Relaxed structures from a DFT study of an adlayer of CH2CHCH2 on Si-terminated NiSi2(111)

They can include metastable forms and reference structures, such as a clean host or a free molecule. Learned potentials proposed many of the starting structures, and made any amorphous part.

A slab (C18H30Ni36Si72), relaxed in rev-vdW-DF2 with the first 54 atoms held:
156
Lattice="11.5344 0 0 -5.7672 9.9891 0 0 0 30" pbc="T T F"
Si 0 2.22 6
Si 3.845 2.22 6
Si 7.69 2.22 6
Si -1.922 5.55 6
Si 1.922 5.55 6
Si 5.767 5.55 6
Si -3.845 8.879 6
Si 0 8.879 6
Si 3.845 8.879 6
Ni 1.922 1.11 6.785
Ni 5.767 1.11 6.785
Ni 9.612 1.11 6.785
Ni 0 4.44 6.785
Ni 3.845 4.44 6.785
Ni 7.69 4.44 6.785
Ni -1.922 7.769 6.785
Ni 1.922 7.769 6.785
Ni 5.767 7.769 6.785
Si 0 0 7.57
Si 3.845 0 7.57
Si 7.69 0 7.57
Si -1.922 3.33 7.57
Si 1.922 3.33 7.57
Si 5.767 3.33 7.57
Si -3.845 6.659 7.57
Si 0 6.659 7.57
Si 3.845 6.659 7.57
Si 1.922 1.11 9.139
Si 5.767 1.11 9.139
Si 9.612 1.11 9.139
Si 0 4.44 9.139
Si 3.845 4.44 9.139
Si 7.69 4.44 9.139
Si -1.922 7.769 9.139
Si 1.922 7.769 9.139
Si 5.767 7.769 9.139
Ni 0 0 9.924
Ni 3.845 0 9.924
Ni 7.69 0 9.924
Ni -1.922 3.33 9.924
Ni 1.922 3.33 9.924
Ni 5.767 3.33 9.924
Ni -3.845 6.659 9.924
Ni 0 6.659 9.924
Ni 3.845 6.659 9.924
Si 0 2.22 10.709
Si 3.845 2.22 10.709
Si 7.69 2.22 10.709
Si -1.922 5.55 10.709
Si 1.922 5.55 10.709
Si 5.767 5.55 10.709
Si -3.845 8.879 10.709
Si 0 8.879 10.709
Si 3.845 8.879 10.709
Si 7.723 0.004 12.296
Si -1.898 3.337 12.294
Si 1.958 3.308 12.274
Si 5.799 3.331 12.299
Si -3.837 6.656 12.324
Si 0.011 6.663 12.281
Si 3.896 6.654 12.287
Si -5.707 9.966 12.303
Si -1.908 9.961 12.302
Ni 0.039 2.203 13.011
Ni 3.874 2.192 13.012
Ni 1.952 5.54 12.981
Ni -1.9 5.561 13.025
Ni 0.026 8.877 13.024
Ni 3.904 8.865 13.035
Ni 7.721 2.233 13.052
Ni 5.778 5.546 13.103
Ni -3.814 8.858 13.115
Si 9.651 1.095 13.748
Si 1.957 7.75 13.711
Si 5.789 1.106 13.805
Si 0.028 4.443 13.753
Si 3.85 4.401 13.768
Si 1.97 1.108 13.859
Si 7.731 4.459 13.854
Si -1.879 7.758 13.878
Si 5.802 7.766 13.955
Si 0.068 2.225 15.398
Si 2.033 5.53 15.36
Si 3.939 2.229 15.504
Si 7.743 2.222 15.505
Si -1.833 5.552 15.512
Si 0.077 8.851 15.482
Si 3.954 8.912 15.507
Si 5.914 5.644 15.639
Si -3.738 8.931 15.625
Ni 2.026 7.808 15.913
Ni 5.847 1.062 16.043
Ni 9.685 1.146 15.978
Ni 0.107 4.438 15.986
Ni 4.05 4.46 15.986
Ni 2 1.223 16.125
Ni 7.798 4.447 16.114
Ni -1.798 7.745 16.145
Ni 5.844 7.85 16.257
Si 2.012 9.963 16.841
Si -1.799 3.331 16.88
Si 5.889 3.296 16.924
Si 0.235 6.598 16.907
Si 3.942 0.022 16.977
Si 0.06 0.153 16.996
Si 3.634 6.533 17.01
Si -3.716 6.685 17.059
Si 1.349 3.156 17.505
H 3.569 3.888 18.398
C 2.548 4.237 18.594
C 2.535 5.787 18.557
C 1.111 6.394 18.629
C -1.291 3.135 18.721
C 7.938 0.027 18.76
C -0.001 0.886 18.785
C 0.075 2.423 18.819
C 5.754 2.898 18.818
H 3.939 8.662 18.823
H 8.304 1.054 18.942
H 4.786 2.373 18.884
H -3.153 9.36 18.867
C -2.233 9.974 18.871
H 6.524 2.137 19.004
C -3.632 6.581 18.993
H -1.217 4.163 19.121
H 1.16 7.391 19.09
H 3.233 0.997 19.191
H 7.877 5.496 19.188
H 1.167 9.962 19.209
H 0.869 0.459 19.308
H 10.648 0.524 19.328
H 9.464 2.624 19.315
H 0.479 5.761 19.283
H -2.646 6.951 19.317
H 5.782 7.036 19.376
C 3.098 9.039 19.419
H 3.073 6.133 19.458
H 2.315 3.917 19.632
H -0.882 8.38 19.564
C 6.798 7.257 19.73
H 0.516 2.696 19.798
C 5.841 3.965 19.85
H 5.159 4.817 19.752
C -1.251 9.383 19.814
C 2.973 8.614 20.681
C -4.583 8.097 20.761
C 6.685 3.935 20.887
C -0.819 9.973 20.936
H 7.381 3.102 21.029
H 3.686 7.911 21.118
H -3.594 8.357 21.148
H 4.614 0.984 21.223
H 6.09 8.557 21.249
H 2.156 8.952 21.323
H 6.718 4.743 21.619
H -0.116 9.476 21.606

A slab (C18H30Ni36Si72), relaxed in rev-vdW-DF2 with the first 54 atoms held:
156
Lattice="11.5344 0 0 -5.7672 9.9891 0 0 0 30" pbc="T T F"
Si 0 2.22 6
Si 3.845 2.22 6
Si 7.69 2.22 6
Si -1.922 5.55 6
Si 1.922 5.55 6
Si 5.767 5.55 6
Si -3.845 8.879 6
Si 0 8.879 6
Si 3.845 8.879 6
Ni 1.922 1.11 6.785
Ni 5.767 1.11 6.785
Ni 9.612 1.11 6.785
Ni 0 4.44 6.785
Ni 3.845 4.44 6.785
Ni 7.69 4.44 6.785
Ni -1.922 7.769 6.785
Ni 1.922 7.769 6.785
Ni 5.767 7.769 6.785
Si 0 0 7.57
Si 3.845 0 7.57
Si 7.69 0 7.57
Si -1.922 3.33 7.57
Si 1.922 3.33 7.57
Si 5.767 3.33 7.57
Si -3.845 6.659 7.57
Si 0 6.659 7.57
Si 3.845 6.659 7.57
Si 1.922 1.11 9.139
Si 5.767 1.11 9.139
Si 9.612 1.11 9.139
Si 0 4.44 9.139
Si 3.845 4.44 9.139
Si 7.69 4.44 9.139
Si -1.922 7.769 9.139
Si 1.922 7.769 9.139
Si 5.767 7.769 9.139
Ni 0 0 9.924
Ni 3.845 0 9.924
Ni 7.69 0 9.924
Ni -1.922 3.33 9.924
Ni 1.922 3.33 9.924
Ni 5.767 3.33 9.924
Ni -3.845 6.659 9.924
Ni 0 6.659 9.924
Ni 3.845 6.659 9.924
Si 0 2.22 10.709
Si 3.845 2.22 10.709
Si 7.69 2.22 10.709
Si -1.922 5.55 10.709
Si 1.922 5.55 10.709
Si 5.767 5.55 10.709
Si -3.845 8.879 10.709
Si 0 8.879 10.709
Si 3.845 8.879 10.709
Si -1.858 3.305 12.295
Si 1.941 3.322 12.286
Si 5.777 3.325 12.292
Si -3.8 6.624 12.3
Si 0.031 6.638 12.282
Si 3.874 6.636 12.292
Si -5.727 9.955 12.293
Si -1.918 9.973 12.281
Si 1.96 9.969 12.275
Ni 7.728 2.214 13.005
Ni 1.941 5.533 13.025
Ni -3.812 8.838 13.047
Ni 0.022 8.873 12.993
Ni 3.873 8.857 13.034
Ni 0.068 2.178 13.082
Ni 3.834 2.205 13.058
Ni -1.851 5.508 13.06
Ni 5.792 5.535 13.052
Si 5.793 1.108 13.701
Si 9.644 1.092 13.773
Si 3.848 4.445 13.818
Si 7.739 4.441 13.775
Si -1.877 7.731 13.822
Si 1.94 7.739 13.788
Si 5.794 7.751 13.837
Si 1.971 1.043 13.894
Si 0.065 4.408 13.908
Si 0.06 8.904 15.346
Si 7.733 2.226 15.418
Si 0.092 2.112 15.485
Si 3.873 2.196 15.476
Si -1.762 5.519 15.535
Si 5.818 5.527 15.513
Si 1.921 5.557 15.528
Si -3.77 8.768 15.483
Si 3.843 8.805 15.466
Ni 5.826 1.137 15.928
Ni 9.626 1.081 16.021
Ni 7.765 4.45 16.008
Ni 1.902 7.753 16.04
Ni 3.88 4.437 16.062
Ni -1.8 7.741 16.083
Ni 5.798 7.743 16.103
Ni 2.017 0.943 16.227
Ni 0.11 4.274 16.217
Si 9.591 3.294 16.846
Si 1.935 9.987 16.828
Si 2.069 3.27 16.908
Si 5.844 3.313 16.856
Si -3.756 6.642 16.938
Si -1.713 9.928 16.881
Si 5.708 9.923 16.873
Si 3.85 6.633 16.97
Si 0.058 7.465 17.521
C 1.677 0.993 18.328
C -0.192 4.55 18.288
C 0.222 0.694 18.601
C 2.215 2.375 18.623
C -1.514 3.87 18.619
H -0.401 1.592 18.673
H 0.593 3.952 18.741
C -0.003 5.985 18.735
C -1.124 9.812 18.711
C 1.46 9.802 18.661
H 2.278 0.192 18.759
H 3.297 2.302 18.791
C 5.722 3.564 18.759
H 5.653 4.667 18.797
C 0.166 8.973 18.789
C -3.744 6.568 18.878
C 3.572 6.936 18.884
H 2.527 7.282 18.88
H -2.28 4.567 18.97
H 7.115 0.803 19.125
H 4.737 3.225 19.105
H 7.227 5.65 19.115
H 4.781 0.819 19.165
H -2.706 6.407 19.2
H 4.185 7.807 19.168
H 2.299 9.305 19.175
H 0.952 6.064 19.288
H 6.208 8.017 19.314
H -1.914 9.296 19.276
H -1.419 3.071 19.372
H 7.812 3.213 19.392
H 0.044 0.066 19.485
H 1.769 2.849 19.518
H -0.778 6.277 19.472
H 3.131 4.925 19.646
C -4.332 7.699 19.637
C 6.772 3.103 19.707
H 0.181 8.491 19.787
C 3.704 5.833 19.87
C -3.75 8.312 20.674
C 6.521 2.599 20.921
C 4.422 5.879 20.999
H -2.765 8.008 21.039
H -4.239 9.131 21.206
H 5.498 2.458 21.282
H 5.017 6.755 21.266
H 7.327 2.296 21.591
H 4.453 5.033 21.687

A slab (C18H30Ni36Si72), relaxed in rev-vdW-DF2 with the first 54 atoms held:
156
Lattice="11.5344 0 0 -5.7672 9.9891 0 0 0 30" pbc="T T F"
Si 0 2.22 6
Si 3.845 2.22 6
Si 7.69 2.22 6
Si -1.922 5.55 6
Si 1.922 5.55 6
Si 5.767 5.55 6
Si -3.845 8.879 6
Si 0 8.879 6
Si 3.845 8.879 6
Ni 1.922 1.11 6.785
Ni 5.767 1.11 6.785
Ni 9.612 1.11 6.785
Ni 0 4.44 6.785
Ni 3.845 4.44 6.785
Ni 7.69 4.44 6.785
Ni -1.922 7.769 6.785
Ni 1.922 7.769 6.785
Ni 5.767 7.769 6.785
Si 0 0 7.57
Si 3.845 0 7.57
Si 7.69 0 7.57
Si -1.922 3.33 7.57
Si 1.922 3.33 7.57
Si 5.767 3.33 7.57
Si -3.845 6.659 7.57
Si 0 6.659 7.57
Si 3.845 6.659 7.57
Si 1.922 1.11 9.139
Si 5.767 1.11 9.139
Si 9.612 1.11 9.139
Si 0 4.44 9.139
Si 3.845 4.44 9.139
Si 7.69 4.44 9.139
Si -1.922 7.769 9.139
Si 1.922 7.769 9.139
Si 5.767 7.769 9.139
Ni 0 0 9.924
Ni 3.845 0 9.924
Ni 7.69 0 9.924
Ni -1.922 3.33 9.924
Ni 1.922 3.33 9.924
Ni 5.767 3.33 9.924
Ni -3.845 6.659 9.924
Ni 0 6.659 9.924
Ni 3.845 6.659 9.924
Si 0 2.22 10.709
Si 3.845 2.22 10.709
Si 7.69 2.22 10.709
Si -1.922 5.55 10.709
Si 1.922 5.55 10.709
Si 5.767 5.55 10.709
Si -3.845 8.879 10.709
Si 0 8.879 10.709
Si 3.845 8.879 10.709
Si 7.723 0.005 12.297
Si -1.898 3.341 12.293
Si 1.956 3.309 12.274
Si 5.795 3.33 12.298
Si -3.838 6.656 12.322
Si 0.013 6.668 12.281
Si 3.894 6.656 12.286
Si -5.707 9.964 12.304
Si -1.909 9.958 12.303
Ni 0.037 2.203 13.009
Ni 3.869 2.189 13.01
Ni 1.951 5.543 12.981
Ni -1.897 5.569 13.022
Ni 0.027 8.88 13.027
Ni 3.904 8.864 13.037
Ni 7.72 2.237 13.052
Ni 5.774 5.545 13.1
Ni -3.815 8.853 13.116
Si 9.649 1.095 13.746
Si 1.957 7.752 13.721
Si 5.788 1.109 13.804
Si 0.028 4.445 13.75
Si 3.847 4.401 13.766
Si 7.732 4.466 13.84
Si 1.965 1.103 13.855
Si -1.877 7.763 13.889
Si 5.8 7.764 13.962
Si 0.061 2.224 15.394
Si 2.03 5.532 15.361
Si 3.92 2.222 15.502
Si 7.74 2.235 15.502
Si -1.826 5.567 15.51
Si 0.079 8.861 15.488
Si 3.95 8.911 15.511
Si 5.907 5.638 15.641
Si -3.743 8.921 15.634
Ni 2.025 7.809 15.925
Ni 5.842 1.076 16.043
Ni 9.676 1.147 15.975
Ni 0.104 4.438 15.982
Ni 4.04 4.452 15.982
Ni 1.986 1.209 16.12
Ni 7.804 4.466 16.093
Ni -1.795 7.755 16.161
Ni 5.837 7.84 16.266
Si 2.003 9.975 16.844
Si -1.802 3.336 16.867
Si 5.879 3.29 16.905
Si 0.24 6.594 16.921
Si 3.943 0.035 16.978
Si 0.048 0.146 16.993
Si 3.633 6.523 17.016
Si -3.714 6.683 17.075
Si 1.338 3.141 17.497
H 3.568 3.828 18.41
C 2.547 4.198 18.585
C 2.544 5.75 18.557
C 1.122 6.362 18.639
C -1.304 3.135 18.711
C 7.901 0.049 18.762
C -0.022 0.88 18.781
C 0.058 2.416 18.811
C 6.013 3.129 18.825
H 3.875 8.653 18.816
C 3.577 0.069 18.875
H -3.15 9.508 18.91
H 8.252 1.078 18.954
H 7.096 2.952 18.961
C -3.628 6.589 19.018
H 5.514 2.201 19.149
H -1.226 4.161 19.114
H 1.177 7.353 19.113
H 3.359 1.109 19.178
H 5.511 5.265 19.157
H 7.785 5.514 19.24
H 1.124 9.983 19.197
H 0.845 0.453 19.308
H 10.623 0.519 19.318
H 9.453 2.622 19.306
H 0.488 5.723 19.286
H -2.607 6.865 19.326
H 5.858 7.337 19.365
C 3.057 9.059 19.424
H 3.09 6.082 19.46
H -0.878 8.412 19.525
H 2.306 3.881 19.621
C 5.585 4.297 19.664
H 0.501 2.69 19.788
C 6.883 7.387 19.757
C -1.238 9.408 19.813
C 2.959 8.658 20.696
C -4.418 8.152 20.83
C 5.298 4.243 20.967
C -0.834 9.933 20.976
H 3.673 7.951 21.125
H 4.589 0.928 21.305
H -3.418 8.259 21.256
H 6.307 8.704 21.313
H 2.167 9.024 21.355
H 5.351 3.306 21.528
H 5.013 5.139 21.521
H -0.156 9.396 21.641

A slab (C27H45Ni36Si72), relaxed in rev-vdW-DF2 with the first 54 atoms held:
180
Lattice="11.5344 0 0 -5.7672 9.9891 0 0 0 30" pbc="T T F"
Si 0 2.22 6
Si 3.845 2.22 6
Si 7.69 2.22 6
Si -1.922 5.55 6
Si 1.922 5.55 6
Si 5.767 5.55 6
Si -3.845 8.879 6
Si 0 8.879 6
Si 3.845 8.879 6
Ni 1.922 1.11 6.785
Ni 5.767 1.11 6.785
Ni 9.612 1.11 6.785
Ni 0 4.44 6.785
Ni 3.845 4.44 6.785
Ni 7.69 4.44 6.785
Ni -1.922 7.769 6.785
Ni 1.922 7.769 6.785
Ni 5.767 7.769 6.785
Si 0 0 7.57
Si 3.845 0 7.57
Si 7.69 0 7.57
Si -1.922 3.33 7.57
Si 1.922 3.33 7.57
Si 5.767 3.33 7.57
Si -3.845 6.659 7.57
Si 0 6.659 7.57
Si 3.845 6.659 7.57
Si 1.922 1.11 9.139
Si 5.767 1.11 9.139
Si 9.612 1.11 9.139
Si 0 4.44 9.139
Si 3.845 4.44 9.139
Si 7.69 4.44 9.139
Si -1.922 7.769 9.139
Si 1.922 7.769 9.139
Si 5.767 7.769 9.139
Ni 0 0 9.924
Ni 3.845 0 9.924
Ni 7.69 0 9.924
Ni -1.922 3.33 9.924
Ni 1.922 3.33 9.924
Ni 5.767 3.33 9.924
Ni -3.845 6.659 9.924
Ni 0 6.659 9.924
Ni 3.845 6.659 9.924
Si 0 2.22 10.709
Si 3.845 2.22 10.709
Si 7.69 2.22 10.709
Si -1.922 5.55 10.709
Si 1.922 5.55 10.709
Si 5.767 5.55 10.709
Si -3.845 8.879 10.709
Si 0 8.879 10.709
Si 3.845 8.879 10.709
Si -1.893 3.313 12.294
Si 1.953 3.319 12.295
Si 5.795 3.314 12.296
Si -3.817 6.639 12.294
Si 0.032 6.642 12.296
Si 3.874 6.644 12.298
Si -5.742 9.973 12.294
Si -1.896 9.973 12.294
Si 1.949 9.972 12.295
Ni 0.032 2.207 13.027
Ni 3.874 2.204 13.033
Ni 7.72 2.204 13.034
Ni -1.888 5.528 13.03
Ni 1.954 5.537 13.037
Ni 5.798 5.529 13.034
Ni -3.82 8.858 13.03
Ni 0.029 8.861 13.029
Ni 3.87 8.864 13.037
Si 1.95 1.093 13.786
Si 5.798 1.094 13.786
Si 9.646 1.097 13.791
Si 0.035 4.424 13.812
Si 3.874 4.425 13.809
Si 7.721 4.423 13.803
Si -1.893 7.748 13.778
Si 5.79 7.749 13.798
Si 1.952 7.753 13.818
Si 0.069 2.195 15.502
Si 3.905 2.196 15.503
Si 7.76 2.19 15.508
Si -1.849 5.509 15.5
Si 1.989 5.521 15.515
Si 5.828 5.518 15.513
Si -3.802 8.842 15.492
Si 0.047 8.839 15.498
Si 3.887 8.851 15.513
Ni 1.974 1.076 16.024
Ni 5.822 1.077 16.024
Ni 9.684 1.096 16.029
Ni 7.757 4.414 16.045
Ni -1.881 7.737 16.014
Ni 5.794 7.734 16.041
Ni 0.07 4.411 16.06
Ni 3.899 4.413 16.055
Ni 1.96 7.747 16.069
Si 5.849 3.302 16.922
Si -3.776 6.633 16.917
Si 0.064 6.617 16.938
Si -5.699 9.937 16.921
Si -1.852 9.953 16.88
Si 1.983 9.963 16.912
Si -1.83 3.305 16.973
Si 1.994 3.271 16.955
Si 3.891 6.62 16.98
H -1.548 6.478 18.608
C 3.433 0.067 18.736
H 8.179 3.188 18.744
H 6.596 7.662 18.733
C 11.252 0.272 18.804
C 7.672 0.458 18.779
H 2.897 1.036 18.781
H 6.796 1.129 18.779
H -0.105 1.363 18.8
C 5.368 3.335 18.802
C 9.222 3.54 18.847
C 1.65 3.556 18.85
H 4.694 4.212 18.808
C -0.51 6.818 18.775
C 7.237 6.76 18.781
H -3.124 9.296 18.822
H 10.166 0.12 18.873
H 4.724 2.449 18.902
H 0.562 3.396 18.929
H 1.807 4.651 18.872
H 6.541 5.915 18.884
H 2.414 6.725 18.945
C 3.494 6.932 18.867
H -0.577 7.904 18.948
H 3.597 8.034 18.889
H 8.519 1.125 18.966
H -2.393 4.63 18.984
H 5.382 0.375 19.729
H 1.306 8.499 19.651
C 4.37 0.013 19.895
H 6.998 4.284 19.93
H 0.004 5.021 19.921
H -2.611 7.62 19.913
C 1.777 9.453 19.885
C 2.332 2.963 20.034
C 6.276 3.47 19.973
C -0.025 6.106 19.985
C 4.202 6.365 20.045
C -3.438 6.915 19.988
C -5.399 9.682 20.009
H 9.967 1.842 20.072
C 9.761 2.912 20.09
H 3.402 3.136 20.128
H 5.258 6.61 20.146
H -4.332 9.857 20.119
H 2.563 5.438 21.036
C 3.624 5.679 21.038
H 4.417 8.903 20.999
C 5.493 9.079 21.016
H 0.642 2.173 21.062
C 1.716 2.348 21.051
C 6.213 2.764 21.109
C -1.719 9.641 21.143
C 2.166 9.687 21.144
C -3.664 6.381 21.195
C 0.229 6.665 21.174
H 5.498 1.955 21.256
C -1.648 3.536 21.268
H 0.167 7.74 21.339
H 8.402 0.641 21.435
H -1.854 4.599 21.385
H 7.048 5.694 21.403
H -2.711 9.283 21.424
H 2.287 1.997 21.912
H 6.887 2.991 21.937
H 4.211 5.331 21.892
H 6.039 8.726 21.893
H 2.034 8.934 21.924
H -0.975 9.696 21.942
H 0.487 6.043 22.034
H -3.016 6.638 22.036
H -1.329 2.987 22.156

A slab (C27H45Ni36Si72), relaxed in rev-vdW-DF2 with the first 54 atoms held:
180
Lattice="11.5344 0 0 -5.7672 9.9891 0 0 0 30" pbc="T T F"
Si 0 2.22 6
Si 3.845 2.22 6
Si 7.69 2.22 6
Si -1.922 5.55 6
Si 1.922 5.55 6
Si 5.767 5.55 6
Si -3.845 8.879 6
Si 0 8.879 6
Si 3.845 8.879 6
Ni 1.922 1.11 6.785
Ni 5.767 1.11 6.785
Ni 9.612 1.11 6.785
Ni 0 4.44 6.785
Ni 3.845 4.44 6.785
Ni 7.69 4.44 6.785
Ni -1.922 7.769 6.785
Ni 1.922 7.769 6.785
Ni 5.767 7.769 6.785
Si 0 0 7.57
Si 3.845 0 7.57
Si 7.69 0 7.57
Si -1.922 3.33 7.57
Si 1.922 3.33 7.57
Si 5.767 3.33 7.57
Si -3.845 6.659 7.57
Si 0 6.659 7.57
Si 3.845 6.659 7.57
Si 1.922 1.11 9.139
Si 5.767 1.11 9.139
Si 9.612 1.11 9.139
Si 0 4.44 9.139
Si 3.845 4.44 9.139
Si 7.69 4.44 9.139
Si -1.922 7.769 9.139
Si 1.922 7.769 9.139
Si 5.767 7.769 9.139
Ni 0 0 9.924
Ni 3.845 0 9.924
Ni 7.69 0 9.924
Ni -1.922 3.33 9.924
Ni 1.922 3.33 9.924
Ni 5.767 3.33 9.924
Ni -3.845 6.659 9.924
Ni 0 6.659 9.924
Ni 3.845 6.659 9.924
Si 0 2.22 10.709
Si 3.845 2.22 10.709
Si 7.69 2.22 10.709
Si -1.922 5.55 10.709
Si 1.922 5.55 10.709
Si 5.767 5.55 10.709
Si -3.845 8.879 10.709
Si 0 8.879 10.709
Si 3.845 8.879 10.709
Si -1.901 3.312 12.296
Si 1.944 3.312 12.296
Si 5.789 3.312 12.296
Si -3.823 6.641 12.296
Si 0.021 6.641 12.296
Si 3.866 6.641 12.296
Si -5.746 9.971 12.296
Si -1.901 9.971 12.296
Si 1.944 9.971 12.296
Ni 0.023 2.203 13.032
Ni 3.868 2.203 13.032
Ni 7.713 2.203 13.032
Ni -1.899 5.532 13.032
Ni 1.945 5.532 13.032
Ni 5.79 5.532 13.032
Ni -3.822 8.862 13.032
Ni 0.023 8.862 13.032
Ni 3.868 8.862 13.032
Si 1.947 1.092 13.8
Si 5.792 1.092 13.8
Si 9.637 1.092 13.8
Si 0.025 4.421 13.8
Si 3.87 4.421 13.8
Si 7.715 4.421 13.8
Si -1.898 7.751 13.8
Si 1.947 7.751 13.8
Si 5.792 7.751 13.8
Si 0.032 2.17 15.506
Si 3.877 2.169 15.505
Si 7.722 2.17 15.505
Si -1.89 5.499 15.505
Si 1.955 5.499 15.505
Si 5.8 5.499 15.505
Si -3.812 8.829 15.506
Si 0.032 8.829 15.505
Si 3.877 8.829 15.506
Ni 1.96 1.063 16.042
Ni 5.805 1.063 16.042
Ni 9.65 1.063 16.042
Ni 0.038 4.393 16.042
Ni 3.883 4.393 16.042
Ni 7.728 4.393 16.042
Ni -1.885 7.723 16.042
Ni 1.96 7.723 16.042
Ni 5.805 7.723 16.042
Si 1.944 3.265 16.938
Si 5.788 3.264 16.938
Si 9.633 3.265 16.938
Si 0.021 6.594 16.938
Si 3.866 6.594 16.938
Si 7.711 6.594 16.938
Si -1.901 9.924 16.938
Si 1.944 9.924 16.938
Si 5.788 9.924 16.938
H 1.503 0.186 18.765
H 5.348 0.186 18.765
H 9.193 0.186 18.765
C 0.4 0.267 18.812
C 4.245 0.267 18.812
C 8.09 0.267 18.812
H -0.419 3.516 18.765
H 3.426 3.516 18.765
H 7.271 3.516 18.765
C -1.522 3.597 18.812
C 2.323 3.597 18.812
C 6.167 3.597 18.812
H -2.341 6.846 18.765
H 1.503 6.846 18.765
H 5.348 6.845 18.765
C -3.445 6.927 18.812
C 0.4 6.927 18.812
C 4.245 6.927 18.812
H 0.183 1.339 18.941
H 4.028 1.339 18.941
H 7.873 1.339 18.941
H -1.739 4.669 18.941
H 2.106 4.669 18.941
H 5.95 4.669 18.941
H -3.662 7.998 18.941
H 0.183 7.998 18.941
H 4.028 7.998 18.94
H 2.008 1.734 19.925
H 5.854 1.734 19.925
H 9.699 1.734 19.924
H 0.087 5.064 19.924
H 3.932 5.064 19.925
H 7.777 5.064 19.925
H -1.835 8.393 19.925
H 2.01 8.393 19.924
H 5.854 8.393 19.925
C 1.887 2.813 19.998
C 5.732 2.812 19.998
C 9.577 2.812 19.998
C -0.035 6.142 19.997
C 3.81 6.142 19.998
C 7.654 6.142 19.998
C -1.958 9.472 19.998
C 1.887 9.472 19.997
C 5.732 9.472 19.998
C 1.492 3.309 21.177
C 5.337 3.309 21.177
C 9.182 3.309 21.177
C -0.43 6.638 21.177
C 3.415 6.639 21.177
C 7.259 6.638 21.177
C -2.353 9.968 21.177
C 1.492 9.968 21.177
C 5.336 9.968 21.177
H -0.532 1.048 21.363
H 3.312 1.048 21.363
H 7.157 1.048 21.363
H -2.454 4.378 21.363
H 1.391 4.379 21.363
H 5.236 4.378 21.363
H -4.377 7.708 21.363
H -0.532 7.707 21.363
H 3.314 7.708 21.362
H 1.274 2.639 22.011
H 5.12 2.638 22.011
H 8.964 2.637 22.011
H -0.648 5.967 22.011
H 3.197 5.968 22.011
H 7.042 5.967 22.011
H -2.571 9.297 22.011
H 1.274 9.296 22.011
H 5.119 9.297 22.011
